Monoclinic KRbLi2ZrTe4 from first principles

This crystal was modelled from Rb2Li2ZrTe4 (C222; itself a constructed crystal) by replacing 50% of the Rb by K in an ordered pattern.

Structure relaxed by r2SCAN in our DFT code. Also run on that structure: the hybrid HSE06 (VASP). Relaxed separately: PBEsol (our DFT code) and the machine-learned potential PET-OMAD-S.

Computing times, on virtual CPUs of a shared AMD EPYC server
Method | k-points | One run
r2SCAN (our DFT code) | 4×4×4 | 2.1 min on 1 CPU
PBEsol (our DFT code) | 4×4×4 | 72 s on 1 CPU
rSCAN (GPAW) | 4×4×4 | not given
TASK (VASP) | 4×4×4 | not given
B1WC (VASP) | 2×2×2 | not given
HSE06 (VASP) | 2×2×2 | not given
PET-OMAD-S | n/a | under 1 s on 1 CPU
One run is the wall time to compute the 9-atom cell from scratch, at fixed geometry with those k-points, plus any analysis of its bands, orbitals and charges, which differs between methods.

Spin-orbit coupling is left out of the properties listed below, though the crystal holds Te.

Band gap (eV): r2SCAN gives 1.89, HSE06 gives 2.30, PBEsol gives 1.43
Formation energy (eV/atom): r2SCAN gives −1.210, PBEsol gives −0.982, PET-OMAD-S gives −0.980
Volume per atom (Å³): r2SCAN gives 35.81, PBEsol gives 33.87, PET-OMAD-S gives 33.93
Mean static permittivity: r2SCAN gives 10.1, PBEsol gives 10.5
Bulk modulus (GPa): PBEsol gives 14, PET-OMAD-S gives 15
Harmonic-mean electron mass (m_e): r2SCAN gives 1.086, PBEsol gives 0.964

In r2SCAN the gap is direct; the valence edge is mainly Te p; the conduction edge is mainly Zr d.

At 0 K, r2SCAN finds no imaginary vibration at the zone centre.

The crystal is monoclinic (P2). Its primitive cell in POSCAR format:
KRbLi2ZrTe4
1.0
3.2194 -7.2897 0
3.4203 7.3813 0
0 0 6.6184
Li K Rb Zr Te
2 1 1 1 4
Direct
0 0 0.0022
0.5 0.5 0.5016
0 0.5 0.2437
0.5 0 0.743
0.5 0.5 0.0019
0.8522 0.6393 0.762
0.1478 0.3607 0.762
0.6264 0.8396 0.2418
0.3736 0.1604 0.2418